Relaxed structures from a DFT study of O3 adsorbed on θ-TaN(0001), with a full layer of NH in the places of the next N

They can include metastable forms and reference structures, such as a clean host or a free molecule. Learned potentials proposed many of the starting structures, and made any amorphous part.

A slab (H12N48O3Ta48), relaxed in r2SCAN+rVV10 with the first 36 atoms held:
111
Lattice="10.1499 0 0 -5.0749 8.79 0 0 0 28" pbc="T T F"
Ta 0 0 5
Ta 5.075 0 5
Ta 2.537 1.465 5
Ta 7.612 1.465 5
Ta 0 2.93 5
Ta 5.075 2.93 5
Ta -2.537 4.395 5
Ta 2.537 4.395 5
Ta 0 5.86 5
Ta 5.075 5.86 5
Ta -2.537 7.325 5
Ta 2.537 7.325 5
N 3.383 0 6.44
N 8.458 0 6.44
N 0.846 1.465 6.44
N 5.921 1.465 6.44
N -1.692 2.93 6.44
N 3.383 2.93 6.44
N 0.846 4.395 6.44
N 5.921 4.395 6.44
N -1.692 5.86 6.44
N 3.383 5.86 6.44
N -4.229 7.325 6.44
N 0.846 7.325 6.44
Ta 0 0 7.88
Ta 5.075 0 7.88
Ta 2.537 1.465 7.88
Ta 7.612 1.465 7.88
Ta 0 2.93 7.88
Ta 5.075 2.93 7.88
Ta -2.537 4.395 7.88
Ta 2.537 4.395 7.88
Ta 0 5.86 7.88
Ta 5.075 5.86 7.88
Ta -2.537 7.325 7.88
Ta 2.537 7.325 7.88
N 3.384 -0.001 9.314
N 8.457 0 9.314
N 0.845 1.465 9.314
N 5.921 1.463 9.314
N 3.384 2.928 9.312
N 8.458 2.929 9.314
N 0.844 4.394 9.313
N 5.921 4.393 9.312
N -1.692 5.86 9.313
N 3.382 5.861 9.311
N -4.228 7.326 9.312
N 0.845 7.325 9.314
Ta -0.001 0 10.771
Ta 5.074 -0.001 10.773
Ta 2.537 1.464 10.769
Ta 7.611 1.464 10.773
Ta -0.002 2.929 10.771
Ta 5.075 2.928 10.768
Ta 2.536 4.394 10.764
Ta 7.612 4.393 10.769
Ta -0.002 5.859 10.771
Ta 5.075 5.859 10.764
Ta -2.537 7.325 10.771
Ta 2.536 7.325 10.771
N 3.383 0 12.178
N 0.847 1.465 12.176
N 5.92 1.464 12.178
N -1.692 2.93 12.178
N 3.382 2.933 12.162
N 0.845 4.395 12.172
N 5.917 4.396 12.162
N -1.694 5.859 12.176
N 3.383 5.857 12.167
N 0.846 7.323 12.178
N 5.92 7.324 12.173
N 3.382 8.787 12.178
Ta 2.534 1.469 13.645
Ta 7.614 1.463 13.644
Ta 0 2.929 13.642
Ta 2.536 4.389 13.62
Ta 7.608 4.397 13.644
Ta -0.002 5.859 13.642
Ta 5.075 5.857 13.62
Ta -2.538 7.324 13.641
Ta 2.538 7.318 13.645
Ta -0.002 8.787 13.644
Ta 5.072 8.788 13.642
Ta 5.072 2.933 13.656
N 3.394 2.919 14.842
N 5.927 4.383 14.842
N 3.389 5.85 14.849
N 5.93 1.45 14.871
N 0.846 1.464 14.87
N -1.688 2.927 14.87
N 0.854 4.394 14.863
N -1.691 5.86 14.869
N 0.847 7.324 14.872
N 5.918 7.317 14.861
N -1.69 8.787 14.87
N 3.384 8.788 14.873
H 3.38 0.018 15.883
H 0.878 1.469 15.882
H 5.91 1.49 15.883
H -1.699 2.949 15.883
H 3.361 3.077 15.879
H 0.93 4.4 15.873
H 5.814 4.494 15.88
H 3.458 5.736 15.859
H -1.709 5.84 15.882
H 0.863 7.319 15.884
H 5.885 7.256 15.873
H 3.388 8.774 15.884
O 3.333 3.755 17.375
O 5.279 4.847 17.382
O 4.608 3.76 17.742

A slab (H12N48O3Ta48), relaxed in r2SCAN+rVV10 with the first 36 atoms held:
111
Lattice="10.1499 0 0 -5.0749 8.79 0 0 0 28" pbc="T T F"
Ta 0 0 5
Ta 5.075 0 5
Ta 2.537 1.465 5
Ta 7.612 1.465 5
Ta 0 2.93 5
Ta 5.075 2.93 5
Ta -2.537 4.395 5
Ta 2.537 4.395 5
Ta 0 5.86 5
Ta 5.075 5.86 5
Ta -2.537 7.325 5
Ta 2.537 7.325 5
N 3.383 0 6.44
N 8.458 0 6.44
N 0.846 1.465 6.44
N 5.921 1.465 6.44
N -1.692 2.93 6.44
N 3.383 2.93 6.44
N 0.846 4.395 6.44
N 5.921 4.395 6.44
N -1.692 5.86 6.44
N 3.383 5.86 6.44
N -4.229 7.325 6.44
N 0.846 7.325 6.44
Ta 0 0 7.88
Ta 5.075 0 7.88
Ta 2.537 1.465 7.88
Ta 7.612 1.465 7.88
Ta 0 2.93 7.88
Ta 5.075 2.93 7.88
Ta -2.537 4.395 7.88
Ta 2.537 4.395 7.88
Ta 0 5.86 7.88
Ta 5.075 5.86 7.88
Ta -2.537 7.325 7.88
Ta 2.537 7.325 7.88
N 3.383 -0.001 9.313
N 8.458 0 9.313
N 0.846 1.463 9.313
N 5.92 1.465 9.314
N 3.384 2.929 9.314
N 8.457 2.929 9.312
N 0.847 4.394 9.311
N 5.919 4.395 9.314
N -1.693 5.86 9.312
N 3.384 5.859 9.314
N 0.846 7.326 9.313
N 5.92 7.324 9.314
Ta 5.075 0 10.771
Ta 2.538 1.463 10.771
Ta 7.611 1.464 10.769
Ta 0 2.928 10.764
Ta 5.075 2.929 10.773
Ta 2.538 4.393 10.77
Ta 7.61 4.394 10.768
Ta 0 5.859 10.764
Ta 5.075 5.859 10.773
Ta -2.539 7.323 10.769
Ta 2.538 7.324 10.771
Ta 5.075 8.787 10.771
N 8.458 0.001 12.176
N 0.846 1.464 12.172
N 5.921 1.464 12.178
N -1.689 2.93 12.162
N 3.382 2.93 12.178
N 0.843 4.394 12.166
N 5.92 4.394 12.178
N -1.688 5.858 12.162
N 3.381 5.858 12.178
N -4.229 7.324 12.178
N 0.846 7.324 12.173
N -1.691 8.787 12.176
Ta 2.537 1.463 13.642
Ta 7.618 1.464 13.645
Ta -0.004 2.926 13.62
Ta 5.073 2.927 13.644
Ta 2.531 4.392 13.644
Ta -0.003 5.859 13.62
Ta 5.072 5.86 13.644
Ta -2.534 7.322 13.645
Ta 2.538 7.322 13.641
Ta 0 8.789 13.642
Ta 5.074 8.789 13.642
Ta -2.533 4.394 13.655
N 8.444 2.934 14.843
N 0.835 4.395 14.848
N -1.705 5.859 14.842
N 3.383 0.001 14.869
N 8.457 0 14.869
N 0.841 1.471 14.863
N 5.917 1.464 14.87
N 3.381 2.93 14.872
N 5.903 4.396 14.871
N 3.381 5.859 14.872
N 0.84 7.319 14.861
N 5.916 7.326 14.87
H 8.445 0.028 15.882
H 0.808 1.542 15.873
H 5.937 1.47 15.883
H 3.368 2.941 15.884
H -1.549 2.985 15.878
H 0.702 4.398 15.858
H 5.947 4.399 15.883
H -1.546 5.817 15.879
H 3.366 5.856 15.884
H -4.21 7.329 15.883
H 0.804 7.258 15.873
H -1.7 8.766 15.882
O -0.918 3.3 17.373
O -0.941 5.532 17.379
O -1.541 4.408 17.753

A slab (H12N48O3Ta48), relaxed in r2SCAN+rVV10 with the first 36 atoms held:
111
Lattice="10.1499 0 0 -5.0749 8.79 0 0 0 28" pbc="T T F"
Ta 0 0 5
Ta 5.075 0 5
Ta 2.537 1.465 5
Ta 7.612 1.465 5
Ta 0 2.93 5
Ta 5.075 2.93 5
Ta -2.537 4.395 5
Ta 2.537 4.395 5
Ta 0 5.86 5
Ta 5.075 5.86 5
Ta -2.537 7.325 5
Ta 2.537 7.325 5
N 3.383 0 6.44
N 8.458 0 6.44
N 0.846 1.465 6.44
N 5.921 1.465 6.44
N -1.692 2.93 6.44
N 3.383 2.93 6.44
N 0.846 4.395 6.44
N 5.921 4.395 6.44
N -1.692 5.86 6.44
N 3.383 5.86 6.44
N -4.229 7.325 6.44
N 0.846 7.325 6.44
Ta 0 0 7.88
Ta 5.075 0 7.88
Ta 2.537 1.465 7.88
Ta 7.612 1.465 7.88
Ta 0 2.93 7.88
Ta 5.075 2.93 7.88
Ta -2.537 4.395 7.88
Ta 2.537 4.395 7.88
Ta 0 5.86 7.88
Ta 5.075 5.86 7.88
Ta -2.537 7.325 7.88
Ta 2.537 7.325 7.88
N 8.456 -0.001 9.312
N 0.845 1.466 9.311
N 5.92 1.464 9.313
N -1.692 2.93 9.314
N 3.384 2.931 9.313
N 0.845 4.395 9.314
N 5.921 4.394 9.314
N -1.691 5.858 9.314
N 3.383 5.86 9.313
N -4.229 7.323 9.312
N 0.845 7.324 9.314
N -1.691 8.788 9.312
Ta 2.537 1.464 10.764
Ta 7.61 1.464 10.771
Ta -0.002 2.93 10.771
Ta 5.075 2.93 10.771
Ta -2.538 4.395 10.773
Ta 2.537 4.395 10.771
Ta -0.001 5.859 10.773
Ta 5.075 5.859 10.769
Ta -2.538 7.323 10.768
Ta 2.535 7.324 10.771
Ta -0.001 8.788 10.769
Ta 5.073 8.789 10.764
N 3.38 0.002 12.162
N 8.457 0 12.172
N 0.846 1.462 12.167
N 5.918 1.464 12.176
N -1.691 2.929 12.178
N 3.382 2.929 12.173
N 0.845 4.392 12.178
N 5.92 4.395 12.178
N -1.692 5.859 12.178
N 3.384 5.86 12.176
N -4.231 7.328 12.162
N 0.845 7.325 12.178
Ta 5.07 0.002 13.644
Ta 2.538 1.462 13.62
Ta 7.611 1.464 13.642
Ta 0.001 2.923 13.644
Ta 5.074 2.929 13.641
Ta 2.534 4.393 13.641
Ta 7.611 4.392 13.644
Ta 0.001 5.858 13.644
Ta 5.071 5.864 13.645
Ta 2.537 7.324 13.642
Ta 5.073 8.784 13.62
Ta -2.54 7.328 13.656
N 0.852 1.455 14.849
N -4.218 7.314 14.842
N -1.686 8.778 14.841
N 5.922 1.465 14.869
N -1.691 2.929 14.872
N 3.381 2.922 14.862
N 0.846 4.393 14.872
N 5.922 4.391 14.87
N -1.682 5.844 14.871
N 3.383 5.858 14.869
N 0.85 7.322 14.87
N 3.391 8.789 14.863
H 8.541 0.006 15.874
H 3.277 0.098 15.881
H 0.918 1.342 15.859
H 5.904 1.445 15.881
H -1.676 2.923 15.884
H 3.347 2.862 15.873
H 0.851 4.379 15.884
H 5.917 4.412 15.883
H -1.701 5.884 15.883
H 3.415 5.863 15.881
H 0.84 7.344 15.883
H -4.25 7.472 15.879
O 2.756 0.441 17.383
O -4.272 8.149 17.374
O -2.995 8.144 17.736

A slab (H12N48O3Ta48), relaxed in r2SCAN+rVV10 with the first 36 atoms held:
111
Lattice="10.1499 0 0 -5.0749 8.79 0 0 0 28" pbc="T T F"
Ta 0 0 5
Ta 5.075 0 5
Ta 2.537 1.465 5
Ta 7.612 1.465 5
Ta 0 2.93 5
Ta 5.075 2.93 5
Ta -2.537 4.395 5
Ta 2.537 4.395 5
Ta 0 5.86 5
Ta 5.075 5.86 5
Ta -2.537 7.325 5
Ta 2.537 7.325 5
N 3.383 0 6.44
N 8.458 0 6.44
N 0.846 1.465 6.44
N 5.921 1.465 6.44
N -1.692 2.93 6.44
N 3.383 2.93 6.44
N 0.846 4.395 6.44
N 5.921 4.395 6.44
N -1.692 5.86 6.44
N 3.383 5.86 6.44
N -4.229 7.325 6.44
N 0.846 7.325 6.44
Ta 0 0 7.88
Ta 5.075 0 7.88
Ta 2.537 1.465 7.88
Ta 7.612 1.465 7.88
Ta 0 2.93 7.88
Ta 5.075 2.93 7.88
Ta -2.537 4.395 7.88
Ta 2.537 4.395 7.88
Ta 0 5.86 7.88
Ta 5.075 5.86 7.88
Ta -2.537 7.325 7.88
Ta 2.537 7.325 7.88
N 3.384 0.001 9.313
N 8.457 -0.001 9.313
N 0.845 1.465 9.313
N 5.921 1.464 9.314
N -1.691 2.928 9.313
N 3.383 2.93 9.314
N 0.846 4.394 9.314
N 5.92 4.394 9.312
N -1.691 5.859 9.312
N 3.381 5.859 9.313
N -4.23 7.325 9.312
N 0.845 7.325 9.314
Ta 5.075 0 10.772
Ta 2.537 1.465 10.772
Ta 7.612 1.464 10.772
Ta -0.001 2.929 10.772
Ta 5.074 2.929 10.77
Ta 2.536 4.394 10.772
Ta 7.612 4.393 10.765
Ta 0 5.859 10.77
Ta 5.073 5.859 10.766
Ta -2.538 7.325 10.766
Ta 2.535 7.324 10.772
Ta 5.074 8.789 10.77
N 0.845 1.463 12.177
N 5.921 1.466 12.178
N 3.383 2.93 12.177
N 8.458 2.928 12.173
N 0.844 4.395 12.178
N 5.918 4.397 12.162
N -1.694 5.862 12.162
N 3.384 5.86 12.174
N 0.843 7.324 12.177
N 5.921 7.322 12.171
N -1.693 8.789 12.175
N 3.383 8.788 12.177
Ta 5.074 0.001 13.642
Ta 2.535 1.463 13.643
Ta 7.612 1.46 13.643
Ta 0.001 2.927 13.643
Ta 5.069 2.936 13.645
Ta 2.534 4.395 13.642
Ta 7.611 4.395 13.64
Ta -0.005 5.865 13.645
Ta 5.074 5.852 13.627
Ta -2.534 7.32 13.628
Ta 2.537 7.324 13.643
Ta 5.076 8.785 13.639
N 5.942 4.384 14.843
N -1.692 5.839 14.842
N 8.46 -0.001 14.871
N 0.845 1.463 14.871
N 5.925 1.465 14.87
N -1.686 2.922 14.865
N 3.384 2.929 14.87
N 0.845 4.391 14.871
N 3.39 5.86 14.866
N 0.846 7.325 14.87
N 5.923 7.318 14.853
N -1.695 8.785 14.865
H 8.47 0.004 15.883
H 0.843 1.459 15.883
H 5.928 1.49 15.882
H 3.416 2.937 15.882
H -1.722 2.991 15.876
H 0.828 4.407 15.883
H 5.995 4.49 15.882
H -1.803 5.845 15.884
H 3.465 5.85 15.877
H -4.21 7.293 15.867
H 0.827 7.306 15.882
H -1.712 8.72 15.877
O 5.982 4.994 17.475
O -2.207 6.073 17.478
O -3.519 6.137 17.637

A slab (H12N48O3Ta48), relaxed in r2SCAN+rVV10 with the first 36 atoms held:
111
Lattice="10.1499 0 0 -5.0749 8.79 0 0 0 28" pbc="T T F"
Ta 0 0 5
Ta 5.075 0 5
Ta 2.537 1.465 5
Ta 7.612 1.465 5
Ta 0 2.93 5
Ta 5.075 2.93 5
Ta -2.537 4.395 5
Ta 2.537 4.395 5
Ta 0 5.86 5
Ta 5.075 5.86 5
Ta -2.537 7.325 5
Ta 2.537 7.325 5
N 3.383 0 6.44
N 8.458 0 6.44
N 0.846 1.465 6.44
N 5.921 1.465 6.44
N -1.692 2.93 6.44
N 3.383 2.93 6.44
N 0.846 4.395 6.44
N 5.921 4.395 6.44
N -1.692 5.86 6.44
N 3.383 5.86 6.44
N -4.229 7.325 6.44
N 0.846 7.325 6.44
Ta 0 0 7.88
Ta 5.075 0 7.88
Ta 2.537 1.465 7.88
Ta 7.612 1.465 7.88
Ta 0 2.93 7.88
Ta 5.075 2.93 7.88
Ta -2.537 4.395 7.88
Ta 2.537 4.395 7.88
Ta 0 5.86 7.88
Ta 5.075 5.86 7.88
Ta -2.537 7.325 7.88
Ta 2.537 7.325 7.88
N 3.387 0.002 9.304
N 8.461 0 9.311
N 0.842 1.461 9.31
N 5.924 1.47 9.307
N -1.696 2.939 9.33
N 3.382 2.932 9.311
N 0.843 4.39 9.305
N 5.931 4.396 9.329
N -1.696 5.851 9.318
N 3.381 5.854 9.31
N 0.846 7.329 9.304
N 5.918 7.32 9.305
Ta 0.001 5.873 10.746
Ta -2.527 7.332 10.746
Ta 5.081 0.011 10.758
Ta 2.537 1.463 10.758
Ta 7.622 1.464 10.768
Ta -0.007 2.916 10.768
Ta 5.069 2.938 10.767
Ta 2.523 4.391 10.763
Ta 5.066 5.847 10.768
Ta 2.536 7.324 10.758
Ta 5.078 8.776 10.763
Ta -2.536 4.399 10.885
N -1.636 5.957 12.058
N 0.843 1.449 12.172
N 5.929 1.479 12.186
N -1.643 2.847 12.162
N 3.379 2.925 12.166
N 0.811 4.39 12.188
N 5.824 4.396 12.161
N 3.371 5.849 12.172
N 0.832 7.328 12.158
N 5.933 7.293 12.187
N -1.683 8.78 12.158
N 3.381 8.784 12.166
Ta 5.079 0.006 13.614
Ta 7.664 1.446 13.632
Ta 2.543 1.457 13.605
Ta -0.016 2.866 13.64
Ta 5.033 2.966 13.631
Ta 2.504 4.367 13.62
Ta 5.027 5.814 13.639
Ta -0.094 5.86 13.626
Ta -2.492 7.246 13.625
Ta 2.528 7.326 13.605
Ta 5.068 8.747 13.62
N -1.758 5.745 14.692
N 0.868 1.407 14.839
N 5.971 1.552 14.826
N 3.354 2.911 14.844
N 0.775 4.375 14.833
N 3.322 5.851 14.839
N 0.841 7.298 14.819
N 5.939 7.252 14.833
N -1.712 8.773 14.819
N 3.382 8.755 14.844
N -1.562 2.767 15.081
N 5.716 4.426 15.079
H 6.031 1.657 15.837
H 8.814 2.128 15.842
H 5.051 4.303 15.841
H 0.717 4.439 15.845
H -4.126 7.232 15.845
H 0.821 7.2 15.83
H -1.785 8.705 15.829
H 0.894 1.451 15.851
H 3.386 2.838 15.854
H 3.348 5.895 15.85
H 3.302 8.745 15.854
Ta 7.509 4.215 16.039
H -1.257 6.604 16.153
O -1.234 6.642 17.139
O 6.888 3.147 17.287
O -1.944 5.415 17.43

A slab (H12N48O3Ta48), relaxed in rev-vdW-DF2 with the first 36 atoms held:
111
Lattice="10.1844 0 0 -5.0922 8.8199 0 0 0 28.0952" pbc="T T F"
Ta 0 0 5.017
Ta 5.092 0 5.017
Ta 2.546 1.47 5.017
Ta 7.638 1.47 5.017
Ta 0 2.94 5.017
Ta 5.092 2.94 5.017
Ta -2.546 4.41 5.017
Ta 2.546 4.41 5.017
Ta 0 5.88 5.017
Ta 5.092 5.88 5.017
Ta -2.546 7.35 5.017
Ta 2.546 7.35 5.017
N 3.394 0 6.462
N 8.487 0 6.462
N 0.849 1.47 6.462
N 5.941 1.47 6.462
N -1.698 2.94 6.462
N 3.395 2.94 6.462
N 0.849 4.41 6.462
N 5.941 4.41 6.462
N -1.698 5.88 6.462
N 3.394 5.88 6.462
N -4.243 7.35 6.462
N 0.849 7.35 6.462
Ta 0 0 7.907
Ta 5.092 0 7.907
Ta 2.546 1.47 7.907
Ta 7.638 1.47 7.907
Ta 0 2.94 7.907
Ta 5.092 2.94 7.907
Ta -2.546 4.41 7.907
Ta 2.546 4.41 7.907
Ta 0 5.88 7.907
Ta 5.092 5.88 7.907
Ta -2.546 7.35 7.907
Ta 2.546 7.35 7.907
N 3.396 0 9.346
N 8.486 0 9.345
N 0.848 1.47 9.345
N 5.941 1.469 9.346
N -1.698 2.939 9.345
N 3.395 2.939 9.344
N 0.847 4.41 9.344
N 5.942 4.409 9.344
N -1.698 5.88 9.345
N 3.394 5.881 9.343
N -4.243 7.351 9.344
N 0.848 7.35 9.345
Ta -0.001 0 10.807
Ta 5.092 0 10.809
Ta 2.546 1.469 10.806
Ta 7.638 1.469 10.809
Ta -0.002 2.939 10.807
Ta 5.093 2.938 10.805
Ta 2.545 4.409 10.801
Ta 7.638 4.408 10.806
Ta -0.002 5.88 10.807
Ta 5.092 5.88 10.801
Ta 2.545 7.35 10.807
Ta -2.545 7.35 10.807
N 3.395 0 12.218
N 0.85 1.471 12.216
N 5.942 1.469 12.218
N -1.698 2.94 12.218
N 3.394 2.943 12.203
N 0.848 4.41 12.213
N 5.938 4.412 12.203
N -1.699 5.88 12.216
N 3.395 5.878 12.207
N 0.85 7.349 12.218
N -4.243 7.35 12.213
N 3.395 8.818 12.218
Ta 2.544 1.474 13.688
Ta 7.64 1.469 13.688
Ta 0 2.94 13.686
Ta 5.09 2.943 13.698
Ta 2.546 4.406 13.664
Ta 7.635 4.412 13.688
Ta 0 5.879 13.686
Ta 5.093 5.877 13.665
Ta -2.546 7.349 13.686
Ta 2.548 7.344 13.688
Ta -0.001 8.818 13.688
Ta 5.09 8.818 13.685
N 0.849 1.47 14.92
N 5.95 1.456 14.922
N -1.694 2.937 14.921
N 3.404 2.932 14.894
N 0.856 4.409 14.913
N 5.946 4.401 14.894
N -1.696 5.881 14.92
N 3.401 5.871 14.901
N 0.85 7.349 14.923
N 5.94 7.344 14.913
N -1.695 8.817 14.921
N 3.396 8.819 14.923
H 3.392 0.018 15.943
H 0.878 1.476 15.942
H 5.933 1.493 15.944
H -1.705 2.959 15.943
H 3.374 3.08 15.939
H 0.925 4.415 15.934
H 5.843 4.504 15.941
H 3.464 5.761 15.921
H -1.714 5.862 15.942
H 0.864 7.344 15.944
H 5.909 7.29 15.934
H 3.401 8.807 15.945
O 3.345 3.762 17.471
O 5.32 4.859 17.48
O 4.631 3.77 17.856

A slab (H12N48O3Ta48), relaxed in vdW-DF2 with the first 36 atoms held:
111
Lattice="10.427 0 0 -5.2135 9.03 0 0 0 28.7644" pbc="T T F"
Ta 0 0 5.137
Ta 5.214 0 5.137
Ta 2.606 1.505 5.137
Ta 7.82 1.505 5.137
Ta 0 3.01 5.137
Ta 5.214 3.01 5.137
Ta -2.606 4.515 5.137
Ta 2.606 4.515 5.137
Ta 0 6.02 5.137
Ta 5.213 6.02 5.137
Ta -2.606 7.525 5.137
Ta 2.606 7.525 5.137
N 3.475 0 6.616
N 8.689 0 6.616
N 0.869 1.505 6.616
N 6.083 1.505 6.616
N -1.738 3.01 6.616
N 3.475 3.01 6.616
N 0.869 4.515 6.616
N 6.083 4.515 6.616
N -1.738 6.02 6.616
N 3.475 6.02 6.616
N -4.345 7.525 6.616
N 0.869 7.525 6.616
Ta 0 0 8.095
Ta 5.214 0 8.095
Ta 2.606 1.505 8.095
Ta 7.82 1.505 8.095
Ta 0 3.01 8.095
Ta 5.214 3.01 8.095
Ta -2.606 4.515 8.095
Ta 2.606 4.515 8.095
Ta 0 6.02 8.095
Ta 5.213 6.02 8.095
Ta -2.606 7.525 8.095
Ta 2.606 7.525 8.095
N 3.476 0 9.567
N 8.689 0 9.567
N 0.869 1.505 9.567
N 6.083 1.504 9.567
N 3.476 3.008 9.566
N 8.689 3.009 9.567
N 0.867 4.514 9.566
N 6.083 4.514 9.565
N -1.738 6.02 9.567
N 3.475 6.02 9.564
N -4.344 7.526 9.566
N 0.868 7.525 9.567
Ta 0 0 11.066
Ta 5.213 -0.001 11.068
Ta 2.607 1.504 11.065
Ta 7.82 1.504 11.067
Ta -0.002 3.009 11.066
Ta 5.214 3.008 11.063
Ta 2.605 4.514 11.059
Ta 7.82 4.514 11.064
Ta -0.002 6.02 11.066
Ta 5.213 6.02 11.059
Ta -2.606 7.525 11.066
Ta 2.605 7.525 11.065
N 3.476 0.001 12.51
N 0.87 1.505 12.508
N 6.083 1.504 12.509
N 3.475 3.012 12.498
N 8.688 3.01 12.508
N 0.868 4.515 12.504
N 6.08 4.516 12.495
N -1.74 6.02 12.507
N 3.475 6.018 12.496
N -4.345 7.525 12.504
N 0.869 7.524 12.509
N 3.476 9.028 12.509
Ta 0.001 -0.001 14.015
Ta 2.604 1.507 14.017
Ta 7.822 1.502 14.016
Ta -0.003 3.009 14.015
Ta 5.213 3.012 14.02
Ta 2.603 4.512 13.993
Ta 7.818 4.516 14.013
Ta -0.003 6.019 14.015
Ta 5.213 6.019 13.993
Ta -2.606 7.527 14.015
Ta 2.607 7.52 14.015
Ta 0.001 9.027 14.017
N 3.485 3.006 15.238
N 6.086 4.509 15.232
N 3.481 6.013 15.23
N 6.081 7.517 15.249
N 3.478 0 15.26
N 0.871 1.506 15.259
N 6.087 1.499 15.259
N -1.737 3.009 15.258
N 0.876 4.514 15.25
N -1.74 6.019 15.258
N 0.871 7.522 15.26
N 3.477 9.027 15.259
H 3.522 5.904 16.246
H 3.472 0.011 16.277
H 0.889 1.511 16.276
H 6.074 1.53 16.276
H -1.747 3.029 16.275
H 3.464 3.126 16.259
H 0.942 4.519 16.266
H 6.021 4.607 16.258
H -1.757 6.003 16.275
H 6.042 7.448 16.265
H 0.887 7.514 16.276
H 3.48 9.01 16.276
O 3.356 4.274 17.874
O 5.455 5.226 17.931
O 4.623 4.245 18.392

A slab (H12N48O3Ta48), relaxed in rev-vdW-DF2 with the first 36 atoms held:
111
Lattice="10.1844 0 0 -5.0922 8.8199 0 0 0 28.0952" pbc="T T F"
Ta 0 0 5.017
Ta 5.092 0 5.017
Ta 2.546 1.47 5.017
Ta 7.638 1.47 5.017
Ta 0 2.94 5.017
Ta 5.092 2.94 5.017
Ta -2.546 4.41 5.017
Ta 2.546 4.41 5.017
Ta 0 5.88 5.017
Ta 5.092 5.88 5.017
Ta -2.546 7.35 5.017
Ta 2.546 7.35 5.017
N 3.394 0 6.462
N 8.487 0 6.462
N 0.849 1.47 6.462
N 5.941 1.47 6.462
N -1.698 2.94 6.462
N 3.395 2.94 6.462
N 0.849 4.41 6.462
N 5.941 4.41 6.462
N -1.698 5.88 6.462
N 3.394 5.88 6.462
N -4.243 7.35 6.462
N 0.849 7.35 6.462
Ta 0 0 7.907
Ta 5.092 0 7.907
Ta 2.546 1.47 7.907
Ta 7.638 1.47 7.907
Ta 0 2.94 7.907
Ta 5.092 2.94 7.907
Ta -2.546 4.41 7.907
Ta 2.546 4.41 7.907
Ta 0 5.88 7.907
Ta 5.092 5.88 7.907
Ta -2.546 7.35 7.907
Ta 2.546 7.35 7.907
N 3.399 0.003 9.336
N 8.489 0 9.342
N 0.844 1.466 9.342
N 5.944 1.475 9.338
N 3.393 2.942 9.342
N 0.846 4.405 9.337
N 3.393 5.875 9.342
N 5.938 7.346 9.336
N 0.848 7.355 9.336
N -1.702 2.95 9.361
N 5.952 4.411 9.361
N -1.702 5.872 9.351
Ta 5.098 0.011 10.794
Ta 2.546 1.469 10.795
Ta 7.647 1.469 10.804
Ta -0.006 2.928 10.805
Ta 5.086 2.948 10.804
Ta 2.533 4.407 10.799
Ta 0.002 5.893 10.784
Ta 5.083 5.869 10.804
Ta 2.545 7.35 10.795
Ta -2.537 7.359 10.783
Ta 5.095 8.808 10.799
Ta -2.544 4.414 10.922
N -1.642 5.978 12.101
N 0.845 1.461 12.213
N 5.948 1.484 12.227
N -1.65 2.858 12.199
N 3.393 2.937 12.208
N 0.818 4.405 12.226
N 5.845 4.411 12.199
N 3.387 5.873 12.213
N 5.951 7.322 12.226
N 0.834 7.353 12.198
N -1.689 8.81 12.198
N 3.392 8.817 12.208
Ta 2.549 1.461 13.648
Ta 2.535 7.348 13.648
Ta 5.094 0.005 13.658
Ta 7.686 1.458 13.676
Ta -0.022 2.887 13.684
Ta 5.057 2.977 13.676
Ta 2.514 4.39 13.664
Ta 5.055 5.836 13.683
Ta -0.091 5.876 13.671
Ta -2.506 7.271 13.67
Ta 5.089 8.783 13.664
N -1.765 5.766 14.75
N 0.871 1.423 14.889
N 5.982 1.543 14.879
N 3.368 2.921 14.892
N 0.789 4.387 14.887
N 3.342 5.876 14.889
N 0.844 7.324 14.869
N 5.949 7.288 14.887
N -1.719 8.804 14.869
N 3.39 8.787 14.892
N -1.565 2.771 15.136
N 5.729 4.441 15.133
H 0.898 1.469 15.909
H 6.039 1.642 15.901
H 8.857 2.127 15.901
H 3.397 2.849 15.911
H 5.055 4.325 15.9
H 0.736 4.445 15.909
H 3.369 5.922 15.909
H 0.824 7.234 15.89
H -4.159 7.271 15.909
H -1.786 8.742 15.89
H 3.313 8.775 15.911
Ta 7.533 4.225 16.094
H -1.264 6.621 16.212
O -1.236 6.659 17.21
O 6.904 3.148 17.349
O -1.947 5.417 17.503
